Relaxed structures from a DFT study of an adlayer of Cp on Co/Si-terminated CoSi(100)

They can include metastable forms and reference structures, such as a clean host or a free molecule. Learned potentials proposed many of the starting structures, and made any amorphous part.

A slab (C5Co64H5Si64), relaxed in rev-vdW-DF2 with the first 64 atoms held:
138
Lattice="12.4992 0 0 0 12.4992 0 0 0 25" pbc="T T F"
Co 0 2.219 6
Co 6.25 2.219 6
Co 3.125 5.344 6
Co 9.374 5.344 6
Co 0 8.469 6
Co 6.25 8.469 6
Co 3.125 11.594 6
Co 9.374 11.594 6
Si 0.983 0 6.055
Si 7.232 0 6.055
Si 4.107 3.125 6.055
Si 10.357 3.125 6.055
Si 0.983 6.25 6.055
Si 7.232 6.25 6.055
Si 4.107 9.374 6.055
Si 10.357 9.374 6.055
Si 4.687 0.58 6.874
Si 10.937 0.58 6.874
Co 2.468 1.562 6.929
Co 8.718 1.562 6.929
Si 1.562 3.704 6.874
Si 7.812 3.704 6.874
Co 5.593 4.687 6.929
Co 11.842 4.687 6.929
Si 4.687 6.829 6.874
Si 10.937 6.829 6.874
Co 2.468 7.812 6.929
Co 8.718 7.812 6.929
Si 1.562 9.954 6.874
Si 7.812 9.954 6.874
Co 5.593 10.937 6.929
Co 11.842 10.937 6.929
Co 4.687 2.468 8.21
Co 10.937 2.468 8.21
Co 1.562 5.593 8.21
Co 7.812 5.593 8.21
Co 4.687 8.718 8.21
Co 10.937 8.718 8.21
Co 1.562 11.842 8.21
Co 7.812 11.842 8.21
Si 0.58 1.562 8.264
Si 6.829 1.562 8.264
Si 3.704 4.687 8.264
Si 9.954 4.687 8.264
Si 0.58 7.812 8.264
Si 6.829 7.812 8.264
Si 3.704 10.937 8.264
Si 9.954 10.937 8.264
Co 5.344 0 9.139
Co 11.594 0 9.139
Si 3.125 0.983 9.084
Si 9.374 0.983 9.084
Co 2.219 3.125 9.139
Co 8.469 3.125 9.139
Si 0 4.107 9.084
Si 6.25 4.107 9.084
Co 5.344 6.25 9.139
Co 11.594 6.25 9.139
Si 3.125 7.232 9.084
Si 9.374 7.232 9.084
Co 2.219 9.374 9.139
Co 8.469 9.374 9.139
Si 0 10.357 9.084
Si 6.25 10.357 9.084
Co 0.009 2.215 10.425
Co 6.263 2.213 10.422
Co 3.137 5.342 10.427
Co 9.382 5.339 10.425
Co 0.013 8.468 10.425
Co 6.263 8.476 10.428
Co 3.143 11.598 10.422
Co 9.392 11.591 10.425
Si 0.986 0.001 10.494
Si 7.234 0.003 10.486
Si 4.106 3.114 10.489
Si 10.355 3.122 10.493
Si 7.231 6.245 10.493
Si 0.983 6.254 10.492
Si 4.112 9.377 10.494
Si 10.362 9.374 10.492
Si 4.706 0.553 11.343
Si 10.943 0.573 11.305
Co 2.475 1.534 11.328
Co 8.732 1.535 11.31
Si 1.563 3.708 11.287
Si 7.813 3.69 11.301
Co 5.603 4.657 11.307
Co 11.853 4.665 11.305
Si 4.695 6.822 11.305
Si 10.942 6.821 11.3
Co 2.489 7.791 11.309
Co 8.735 7.778 11.307
Si 1.571 9.949 11.299
Si 7.832 9.94 11.299
Co 5.607 10.928 11.344
Co 11.868 10.916 11.312
Co 4.702 2.45 12.588
Co 10.977 2.493 12.614
Co 1.608 5.639 12.611
Co 7.851 5.605 12.613
Co 4.74 8.736 12.615
Co 10.988 8.739 12.611
Co 1.623 11.866 12.612
Co 7.869 11.857 12.593
Si 0.603 1.55 12.838
Si 3.738 4.67 12.843
Si 9.976 4.665 12.845
Si 0.612 7.804 12.845
Si 6.867 7.785 12.847
Si 3.731 10.933 12.816
Si 9.992 10.921 12.838
Si 6.834 1.52 12.856
Co 2.197 3.116 13.362
Co 8.447 3.068 13.402
Co 5.339 6.193 13.408
Co 11.585 6.2 13.403
Co 2.218 9.33 13.401
Co 8.485 9.311 13.399
Co 11.587 12.451 13.412
Si 9.464 0.947 13.47
Si 6.325 4.04 13.458
Si 0.094 4.08 13.454
Si 3.225 7.203 13.47
Si 9.474 7.186 13.467
Si 0.106 10.327 13.469
Si 6.385 10.276 13.466
Si 3.172 0.963 13.586
Co 5.4 12.354 13.555
C 4.442 12.212 15.453
C 3.33 0.715 15.575
H 4.275 11.151 15.634
C 5.662 0.402 15.68
H 6.619 12.425 15.888
H 2.364 0.403 15.986
C 5.343 1.765 16.058
C 3.985 1.938 16.054
H 6.083 2.529 16.294
H 3.458 2.872 16.255

A slab (C5Co64H5Si64), relaxed in rev-vdW-DF2 with the first 64 atoms held:
138
Lattice="12.4992 0 0 0 12.4992 0 0 0 25" pbc="T T F"
Co 0 2.219 6
Co 6.25 2.219 6
Co 3.125 5.344 6
Co 9.374 5.344 6
Co 0 8.469 6
Co 6.25 8.469 6
Co 3.125 11.594 6
Co 9.374 11.594 6
Si 0.983 0 6.055
Si 7.232 0 6.055
Si 4.107 3.125 6.055
Si 10.357 3.125 6.055
Si 0.983 6.25 6.055
Si 7.232 6.25 6.055
Si 4.107 9.374 6.055
Si 10.357 9.374 6.055
Si 4.687 0.58 6.874
Si 10.937 0.58 6.874
Co 2.468 1.562 6.929
Co 8.718 1.562 6.929
Si 1.562 3.704 6.874
Si 7.812 3.704 6.874
Co 5.593 4.687 6.929
Co 11.842 4.687 6.929
Si 4.687 6.829 6.874
Si 10.937 6.829 6.874
Co 2.468 7.812 6.929
Co 8.718 7.812 6.929
Si 1.562 9.954 6.874
Si 7.812 9.954 6.874
Co 5.593 10.937 6.929
Co 11.842 10.937 6.929
Co 4.687 2.468 8.21
Co 10.937 2.468 8.21
Co 1.562 5.593 8.21
Co 7.812 5.593 8.21
Co 4.687 8.718 8.21
Co 10.937 8.718 8.21
Co 1.562 11.842 8.21
Co 7.812 11.842 8.21
Si 0.58 1.562 8.264
Si 6.829 1.562 8.264
Si 3.704 4.687 8.264
Si 9.954 4.687 8.264
Si 0.58 7.812 8.264
Si 6.829 7.812 8.264
Si 3.704 10.937 8.264
Si 9.954 10.937 8.264
Co 5.344 0 9.139
Co 11.594 0 9.139
Si 3.125 0.983 9.084
Si 9.374 0.983 9.084
Co 2.219 3.125 9.139
Co 8.469 3.125 9.139
Si 0 4.107 9.084
Si 6.25 4.107 9.084
Co 5.344 6.25 9.139
Co 11.594 6.25 9.139
Si 3.125 7.232 9.084
Si 9.374 7.232 9.084
Co 2.219 9.374 9.139
Co 8.469 9.374 9.139
Si 0 10.357 9.084
Si 6.25 10.357 9.084
Co 0.014 2.217 10.424
Co 6.257 2.215 10.425
Co 3.136 5.34 10.426
Co 9.388 5.343 10.426
Co 0.016 8.48 10.432
Co 6.267 8.468 10.425
Co 3.137 11.59 10.421
Co 9.389 11.593 10.423
Si 4.104 3.121 10.495
Si 10.361 3.125 10.483
Si 0.983 6.245 10.492
Si 7.235 6.251 10.491
Si 4.111 9.373 10.491
Si 10.363 9.379 10.497
Si 0.977 12.493 10.497
Si 7.233 12.497 10.491
Si 4.688 0.568 11.303
Si 10.957 0.571 11.326
Co 2.477 1.53 11.313
Co 8.726 1.545 11.298
Si 1.567 3.692 11.304
Si 7.815 3.699 11.299
Co 5.609 4.658 11.31
Co 11.86 4.665 11.311
Si 4.702 6.816 11.299
Si 10.946 6.823 11.304
Co 2.492 7.772 11.31
Co 8.739 7.791 11.308
Si 1.578 9.935 11.302
Si 7.821 9.95 11.3
Co 5.612 10.912 11.312
Co 11.851 10.921 11.377
Co 4.727 2.483 12.613
Co 10.974 2.503 12.595
Co 1.613 5.611 12.612
Co 7.862 5.618 12.609
Co 4.752 8.734 12.603
Co 10.99 8.732 12.612
Co 1.583 11.827 12.599
Co 7.865 11.876 12.617
Si 6.853 1.551 12.838
Si 3.736 4.662 12.848
Si 9.984 4.674 12.834
Si 0.608 7.804 12.841
Si 6.873 7.797 12.844
Si 3.728 10.926 12.841
Si 9.982 10.921 12.809
Si 0.594 1.524 12.861
Si 9.45 0.975 13.436
Co 2.205 3.068 13.405
Co 8.458 3.085 13.41
Co 5.351 6.194 13.402
Co 11.591 6.195 13.411
Co 2.273 9.29 13.374
Co 8.467 9.332 13.404
Co 5.333 12.449 13.409
Si 3.203 0.933 13.468
Si 0.097 4.06 13.469
Si 6.346 4.069 13.47
Si 3.244 7.175 13.463
Si 9.474 7.204 13.468
Si 6.356 10.324 13.469
Co 11.57 12.456 13.529
Si 0.132 10.258 13.611
C 11.326 11.531 15.453
C 12.315 10.42 15.6
H 10.257 11.373 15.587
C 12.012 0.25 15.689
H 11.534 1.212 15.876
H 11.992 9.447 15.987
C 1.033 11.066 16.106
C 0.867 12.425 16.1
H 1.631 0.664 16.345
H 1.962 10.536 16.316

A slab (C5Co64H5Si64), relaxed in rev-vdW-DF2 with the first 64 atoms held:
138
Lattice="12.4992 0 0 0 12.4992 0 0 0 25" pbc="T T F"
Co 0 2.219 6
Co 6.25 2.219 6
Co 3.125 5.344 6
Co 9.374 5.344 6
Co 0 8.469 6
Co 6.25 8.469 6
Co 3.125 11.594 6
Co 9.374 11.594 6
Si 0.983 0 6.055
Si 7.232 0 6.055
Si 4.107 3.125 6.055
Si 10.357 3.125 6.055
Si 0.983 6.25 6.055
Si 7.232 6.25 6.055
Si 4.107 9.374 6.055
Si 10.357 9.374 6.055
Si 4.687 0.58 6.874
Si 10.937 0.58 6.874
Co 2.468 1.562 6.929
Co 8.718 1.562 6.929
Si 1.562 3.704 6.874
Si 7.812 3.704 6.874
Co 5.593 4.687 6.929
Co 11.842 4.687 6.929
Si 4.687 6.829 6.874
Si 10.937 6.829 6.874
Co 2.468 7.812 6.929
Co 8.718 7.812 6.929
Si 1.562 9.954 6.874
Si 7.812 9.954 6.874
Co 5.593 10.937 6.929
Co 11.842 10.937 6.929
Co 4.687 2.468 8.21
Co 10.937 2.468 8.21
Co 1.562 5.593 8.21
Co 7.812 5.593 8.21
Co 4.687 8.718 8.21
Co 10.937 8.718 8.21
Co 1.562 11.842 8.21
Co 7.812 11.842 8.21
Si 0.58 1.562 8.264
Si 6.829 1.562 8.264
Si 3.704 4.687 8.264
Si 9.954 4.687 8.264
Si 0.58 7.812 8.264
Si 6.829 7.812 8.264
Si 3.704 10.937 8.264
Si 9.954 10.937 8.264
Co 5.344 0 9.139
Co 11.594 0 9.139
Si 3.125 0.983 9.084
Si 9.374 0.983 9.084
Co 2.219 3.125 9.139
Co 8.469 3.125 9.139
Si 0 4.107 9.084
Si 6.25 4.107 9.084
Co 5.344 6.25 9.139
Co 11.594 6.25 9.139
Si 3.125 7.232 9.084
Si 9.374 7.232 9.084
Co 2.219 9.374 9.139
Co 8.469 9.374 9.139
Si 0 10.357 9.084
Si 6.25 10.357 9.084
Co 0.014 2.225 10.428
Co 6.264 2.217 10.428
Co 3.143 5.342 10.424
Co 9.392 5.347 10.424
Co 0.011 8.463 10.422
Co 6.259 8.466 10.426
Co 3.133 11.588 10.426
Co 9.387 11.592 10.427
Si 7.234 0.004 10.495
Si 4.112 3.123 10.492
Si 10.362 3.128 10.49
Si 0.985 6.25 10.484
Si 7.235 6.252 10.488
Si 4.105 9.372 10.493
Si 10.355 9.366 10.494
Si 0.981 12.494 10.493
Si 4.692 0.57 11.301
Si 10.943 0.574 11.306
Co 2.487 1.529 11.307
Co 8.738 1.546 11.314
Si 1.583 3.692 11.295
Si 7.822 3.696 11.303
Co 5.612 4.665 11.309
Co 11.859 4.68 11.332
Si 4.696 6.822 11.305
Si 10.95 6.807 11.334
Co 2.483 7.783 11.31
Co 8.727 7.782 11.328
Si 1.561 9.939 11.303
Si 7.815 9.956 11.291
Co 5.604 10.914 11.307
Co 11.853 10.91 11.309
Co 4.738 2.489 12.612
Co 10.989 2.5 12.61
Co 1.622 5.607 12.595
Co 7.859 5.613 12.592
Co 4.726 8.742 12.615
Co 10.955 8.7 12.598
Co 1.599 11.854 12.614
Co 7.861 11.883 12.615
Si 0.615 1.538 12.839
Si 6.864 1.553 12.849
Si 3.741 4.671 12.843
Si 9.972 4.699 12.807
Si 0.59 7.765 12.826
Si 6.854 7.8 12.839
Si 3.722 10.913 12.844
Si 9.993 10.916 12.854
Co 2.227 3.066 13.398
Co 8.469 3.087 13.421
Co 5.34 6.201 13.413
Co 2.192 9.313 13.408
Co 8.453 9.354 13.367
Co 5.334 12.449 13.404
Co 11.587 12.452 13.41
Si 3.222 0.938 13.468
Si 9.477 0.962 13.474
Si 0.124 4.038 13.452
Si 6.351 4.079 13.466
Co 11.631 6.131 13.549
Si 3.217 7.192 13.47
Si 0.07 10.297 13.463
Si 6.347 10.327 13.454
Si 9.424 7.195 13.605
C 11.113 6.863 15.442
C 9.608 6.939 15.574
H 11.745 7.734 15.608
C 11.5 5.52 15.69
C 10.299 4.767 16.047
H 0.005 5.228 15.995
C 9.213 5.593 16.015
H 9.181 7.802 16.1
H 8.181 5.297 16.198
H 10.287 3.703 16.281

A slab (C5Co64H5Si64), relaxed in rev-vdW-DF2 with the first 64 atoms held:
138
Lattice="12.4992 0 0 0 12.4992 0 0 0 25" pbc="T T F"
Co 0 2.219 6
Co 6.25 2.219 6
Co 3.125 5.344 6
Co 9.374 5.344 6
Co 0 8.469 6
Co 6.25 8.469 6
Co 3.125 11.594 6
Co 9.374 11.594 6
Si 0.983 0 6.055
Si 7.232 0 6.055
Si 4.107 3.125 6.055
Si 10.357 3.125 6.055
Si 0.983 6.25 6.055
Si 7.232 6.25 6.055
Si 4.107 9.374 6.055
Si 10.357 9.374 6.055
Si 4.687 0.58 6.874
Si 10.937 0.58 6.874
Co 2.468 1.562 6.929
Co 8.718 1.562 6.929
Si 1.562 3.704 6.874
Si 7.812 3.704 6.874
Co 5.593 4.687 6.929
Co 11.842 4.687 6.929
Si 4.687 6.829 6.874
Si 10.937 6.829 6.874
Co 2.468 7.812 6.929
Co 8.718 7.812 6.929
Si 1.562 9.954 6.874
Si 7.812 9.954 6.874
Co 5.593 10.937 6.929
Co 11.842 10.937 6.929
Co 4.687 2.468 8.21
Co 10.937 2.468 8.21
Co 1.562 5.593 8.21
Co 7.812 5.593 8.21
Co 4.687 8.718 8.21
Co 10.937 8.718 8.21
Co 1.562 11.842 8.21
Co 7.812 11.842 8.21
Si 0.58 1.562 8.264
Si 6.829 1.562 8.264
Si 3.704 4.687 8.264
Si 9.954 4.687 8.264
Si 0.58 7.812 8.264
Si 6.829 7.812 8.264
Si 3.704 10.937 8.264
Si 9.954 10.937 8.264
Co 5.344 0 9.139
Co 11.594 0 9.139
Si 3.125 0.983 9.084
Si 9.374 0.983 9.084
Co 2.219 3.125 9.139
Co 8.469 3.125 9.139
Si 0 4.107 9.084
Si 6.25 4.107 9.084
Co 5.344 6.25 9.139
Co 11.594 6.25 9.139
Si 3.125 7.232 9.084
Si 9.374 7.232 9.084
Co 2.219 9.374 9.139
Co 8.469 9.374 9.139
Si 0 10.357 9.084
Si 6.25 10.357 9.084
Co 0.018 2.228 10.429
Co 6.266 2.219 10.427
Co 3.137 5.34 10.422
Co 9.391 5.342 10.425
Co 0.013 8.464 10.426
Co 6.256 8.466 10.425
Co 3.136 11.588 10.426
Co 9.388 11.595 10.426
Si 7.235 0.002 10.492
Si 4.11 3.125 10.494
Si 10.365 3.134 10.493
Si 0.98 6.241 10.5
Si 7.233 6.247 10.489
Si 4.104 9.37 10.495
Si 10.36 9.375 10.481
Si 0.983 12.494 10.491
Si 4.701 0.567 11.299
Si 10.947 0.573 11.302
Co 2.491 1.523 11.308
Co 8.736 1.544 11.312
Si 1.573 3.689 11.303
Si 7.824 3.7 11.305
Co 5.615 4.662 11.313
Si 4.69 6.817 11.303
Si 10.955 6.821 11.317
Co 2.48 7.779 11.314
Co 8.722 7.797 11.29
Si 1.567 9.94 11.304
Si 7.815 9.949 11.299
Co 5.608 10.908 11.312
Co 11.857 10.914 11.311
Co 11.859 4.674 11.369
Co 4.748 2.485 12.606
Co 10.986 2.481 12.597
Co 1.587 5.581 12.614
Co 7.868 5.627 12.614
Co 4.725 8.732 12.613
Co 10.97 8.752 12.595
Co 1.609 11.858 12.612
Co 7.861 11.866 12.61
Si 6.87 1.547 12.85
Si 0.608 1.555 12.839
Si 3.73 4.676 12.848
Si 9.988 4.674 12.815
Si 0.583 7.775 12.826
Si 6.853 7.802 12.839
Si 3.731 10.907 12.845
Si 9.985 10.924 12.842
Co 2.26 3.05 13.372
Co 8.47 3.086 13.418
Co 5.338 6.198 13.407
Si 9.447 7.218 13.426
Co 2.196 9.312 13.409
Co 8.46 9.331 13.41
Co 5.345 12.442 13.403
Co 11.591 12.449 13.411
Si 3.238 0.928 13.459
Si 9.474 0.951 13.466
Si 6.357 4.077 13.472
Co 11.56 6.208 13.539
Si 3.207 7.179 13.469
Si 0.088 10.312 13.469
Si 6.347 10.316 13.472
Si 0.113 4.01 13.625
C 12.28 5.667 15.482
C 12.29 4.167 15.585
H 0.678 6.27 15.61
C 10.959 6.11 15.722
C 10.925 3.819 16.003
H 10.699 7.134 15.989
H 0.63 3.689 16.107
C 10.149 4.942 16.055
H 10.583 2.798 16.164
H 9.082 4.974 16.275

A slab (C5Co64H5Si64), relaxed in rev-vdW-DF2 with the first 64 atoms held:
138
Lattice="12.4992 0 0 0 12.4992 0 0 0 25" pbc="T T F"
Co 0 2.219 6
Co 6.25 2.219 6
Co 3.125 5.344 6
Co 9.374 5.344 6
Co 0 8.469 6
Co 6.25 8.469 6
Co 3.125 11.594 6
Co 9.374 11.594 6
Si 0.983 0 6.055
Si 7.232 0 6.055
Si 4.107 3.125 6.055
Si 10.357 3.125 6.055
Si 0.983 6.25 6.055
Si 7.232 6.25 6.055
Si 4.107 9.374 6.055
Si 10.357 9.374 6.055
Si 4.687 0.58 6.874
Si 10.937 0.58 6.874
Co 2.468 1.562 6.929
Co 8.718 1.562 6.929
Si 1.562 3.704 6.874
Si 7.812 3.704 6.874
Co 5.593 4.687 6.929
Co 11.842 4.687 6.929
Si 4.687 6.829 6.874
Si 10.937 6.829 6.874
Co 2.468 7.812 6.929
Co 8.718 7.812 6.929
Si 1.562 9.954 6.874
Si 7.812 9.954 6.874
Co 5.593 10.937 6.929
Co 11.842 10.937 6.929
Co 4.687 2.468 8.21
Co 10.937 2.468 8.21
Co 1.562 5.593 8.21
Co 7.812 5.593 8.21
Co 4.687 8.718 8.21
Co 10.937 8.718 8.21
Co 1.562 11.842 8.21
Co 7.812 11.842 8.21
Si 0.58 1.562 8.264
Si 6.829 1.562 8.264
Si 3.704 4.687 8.264
Si 9.954 4.687 8.264
Si 0.58 7.812 8.264
Si 6.829 7.812 8.264
Si 3.704 10.937 8.264
Si 9.954 10.937 8.264
Co 5.344 0 9.139
Co 11.594 0 9.139
Si 3.125 0.983 9.084
Si 9.374 0.983 9.084
Co 2.219 3.125 9.139
Co 8.469 3.125 9.139
Si 0 4.107 9.084
Si 6.25 4.107 9.084
Co 5.344 6.25 9.139
Co 11.594 6.25 9.139
Si 3.125 7.232 9.084
Si 9.374 7.232 9.084
Co 2.219 9.374 9.139
Co 8.469 9.374 9.139
Si 0 10.357 9.084
Si 6.25 10.357 9.084
Co 0.021 2.233 10.425
Co 6.262 2.217 10.423
Co 3.119 5.33 10.447
Co 9.391 5.339 10.431
Co 0.011 8.457 10.429
Co 6.264 8.467 10.421
Co 3.135 11.599 10.424
Co 9.382 11.584 10.421
Si 0.986 0.001 10.491
Si 7.23 -0.001 10.488
Si 4.111 3.124 10.491
Si 10.355 3.132 10.481
Si 0.978 6.234 10.53
Si 7.238 6.249 10.487
Si 4.109 9.38 10.483
Si 10.358 9.373 10.482
Si 10.938 0.544 11.291
Si 4.694 0.569 11.302
Co 8.722 1.536 11.305
Co 2.475 1.556 11.336
Si 1.598 3.71 11.311
Si 7.819 3.698 11.302
Co 5.616 4.665 11.301
Si 4.698 6.825 11.288
Si 10.946 6.823 11.323
Co 2.482 7.774 11.31
Co 8.733 7.789 11.308
Si 1.572 9.947 11.293
Si 7.815 9.943 11.304
Co 5.608 10.915 11.307
Co 11.865 10.907 11.305
Co 11.87 4.681 11.366
Co 10.934 2.423 12.561
Co 4.73 2.482 12.607
Co 7.853 5.626 12.613
Co 4.753 8.755 12.591
Co 10.963 8.754 12.597
Co 1.615 11.851 12.617
Co 7.853 11.863 12.605
Si 0.61 1.494 12.822
Si 6.86 1.555 12.847
Si 3.78 4.655 12.832
Si 9.955 4.692 12.836
Co 1.583 5.565 12.802
Si 0.577 7.837 12.784
Si 6.863 7.804 12.836
Si 9.974 10.919 12.823
Si 3.741 10.914 12.852
Co 8.456 3.08 13.407
Si 12.463 3.849 13.398
Co 5.336 6.212 13.401
Si 3.256 7.229 13.429
Co 2.207 9.321 13.395
Co 8.46 9.33 13.418
Co 11.577 12.424 13.413
Co 5.343 12.45 13.402
Si 3.229 0.933 13.482
Si 9.441 0.928 13.473
Co 2.22 3.082 13.478
Si 6.339 4.078 13.476
Co 11.612 6.197 13.511
Si 9.474 7.215 13.472
Si 0.098 10.312 13.477
Si 6.348 10.329 13.476
C 1.543 5.685 15.013
C 1.353 4.235 15.078
C 0.259 6.33 15.317
H 2.165 3.524 15.392
C 12.418 4.008 15.363
H 2.477 6.103 15.4
C 11.778 5.325 15.52
H 0.183 7.359 15.668
H 12.051 3.086 15.817
H 10.817 5.471 16.008

A slab (C10Co64H10Si64), relaxed in rev-vdW-DF2 with the first 64 atoms held:
148
Lattice="12.4992 0 0 0 12.4992 0 0 0 25" pbc="T T F"
Co 0 2.219 6
Co 6.25 2.219 6
Co 3.125 5.344 6
Co 9.374 5.344 6
Co 0 8.469 6
Co 6.25 8.469 6
Co 3.125 11.594 6
Co 9.374 11.594 6
Si 0.983 0 6.055
Si 7.232 0 6.055
Si 4.107 3.125 6.055
Si 10.357 3.125 6.055
Si 0.983 6.25 6.055
Si 7.232 6.25 6.055
Si 4.107 9.374 6.055
Si 10.357 9.374 6.055
Si 4.687 0.58 6.874
Si 10.937 0.58 6.874
Co 2.468 1.562 6.929
Co 8.718 1.562 6.929
Si 1.562 3.704 6.874
Si 7.812 3.704 6.874
Co 5.593 4.687 6.929
Co 11.842 4.687 6.929
Si 4.687 6.829 6.874
Si 10.937 6.829 6.874
Co 2.468 7.812 6.929
Co 8.718 7.812 6.929
Si 1.562 9.954 6.874
Si 7.812 9.954 6.874
Co 5.593 10.937 6.929
Co 11.842 10.937 6.929
Co 4.687 2.468 8.21
Co 10.937 2.468 8.21
Co 1.562 5.593 8.21
Co 7.812 5.593 8.21
Co 4.687 8.718 8.21
Co 10.937 8.718 8.21
Co 1.562 11.842 8.21
Co 7.812 11.842 8.21
Si 0.58 1.562 8.264
Si 6.829 1.562 8.264
Si 3.704 4.687 8.264
Si 9.954 4.687 8.264
Si 0.58 7.812 8.264
Si 6.829 7.812 8.264
Si 3.704 10.937 8.264
Si 9.954 10.937 8.264
Co 5.344 0 9.139
Co 11.594 0 9.139
Si 3.125 0.983 9.084
Si 9.374 0.983 9.084
Co 2.219 3.125 9.139
Co 8.469 3.125 9.139
Si 0 4.107 9.084
Si 6.25 4.107 9.084
Co 5.344 6.25 9.139
Co 11.594 6.25 9.139
Si 3.125 7.232 9.084
Si 9.374 7.232 9.084
Co 2.219 9.374 9.139
Co 8.469 9.374 9.139
Si 0 10.357 9.084
Si 6.25 10.357 9.084
Co 0.015 2.223 10.423
Co 6.26 2.217 10.424
Co 3.138 5.339 10.423
Co 9.392 5.349 10.421
Co 0.015 8.473 10.423
Co 6.26 8.466 10.424
Co 3.138 11.589 10.423
Co 9.392 11.599 10.421
Si 0.981 0 10.487
Si 7.235 0.005 10.494
Si 4.109 3.123 10.494
Si 10.359 3.117 10.491
Si 0.981 6.25 10.487
Si 7.235 6.255 10.494
Si 4.109 9.372 10.494
Si 10.359 9.366 10.491
Si 4.692 0.573 11.302
Si 10.956 0.552 11.346
Co 2.482 1.526 11.305
Co 8.727 1.536 11.324
Si 1.576 3.683 11.298
Si 7.815 3.709 11.284
Co 5.612 4.669 11.305
Co 11.85 4.673 11.34
Si 4.692 6.822 11.302
Si 10.956 6.802 11.346
Co 2.482 7.776 11.305
Co 8.727 7.786 11.324
Si 1.576 9.933 11.298
Si 7.815 9.959 11.284
Co 5.612 10.919 11.305
Co 11.85 10.922 11.34
Co 10.954 2.446 12.588
Co 4.732 2.492 12.612
Co 1.612 5.596 12.594
Co 7.872 5.637 12.61
Co 4.732 8.741 12.612
Co 10.954 8.695 12.588
Co 1.612 11.846 12.594
Co 7.872 11.887 12.611
Si 6.857 1.558 12.846
Si 3.735 4.666 12.845
Si 9.985 4.684 12.819
Si 6.857 7.808 12.846
Si 3.735 10.915 12.845
Si 9.985 10.934 12.819
Si 0.59 1.51 12.863
Si 0.59 7.76 12.863
Co 2.219 3.052 13.395
Co 8.453 3.118 13.357
Co 5.336 6.201 13.407
Co 2.219 9.302 13.395
Co 8.453 9.368 13.357
Co 5.336 12.451 13.407
Si 3.218 0.936 13.463
Si 0.109 3.995 13.455
Si 6.354 4.086 13.452
Si 3.218 7.186 13.463
Si 0.109 10.245 13.455
Si 6.353 10.335 13.452
Si 9.424 0.968 13.588
Co 11.655 6.098 13.553
Si 9.424 7.218 13.588
Co 11.655 12.348 13.553
C 10.714 5.947 15.446
C 10.713 12.197 15.446
C 9.586 0.68 15.578
H 10.567 4.883 15.624
C 9.587 6.93 15.578
H 10.566 11.132 15.624
C 11.923 0.407 15.673
C 11.924 6.656 15.673
H 0.39 6.193 15.876
H 0.389 12.444 15.876
H 8.622 0.349 15.979
H 8.623 6.599 15.98
C 11.581 1.759 16.072
C 10.219 1.905 16.078
C 11.582 8.009 16.073
C 10.221 8.155 16.078
H 12.31 2.531 16.32
H 9.668 2.818 16.307
H 12.311 8.78 16.32
H 9.67 9.068 16.307
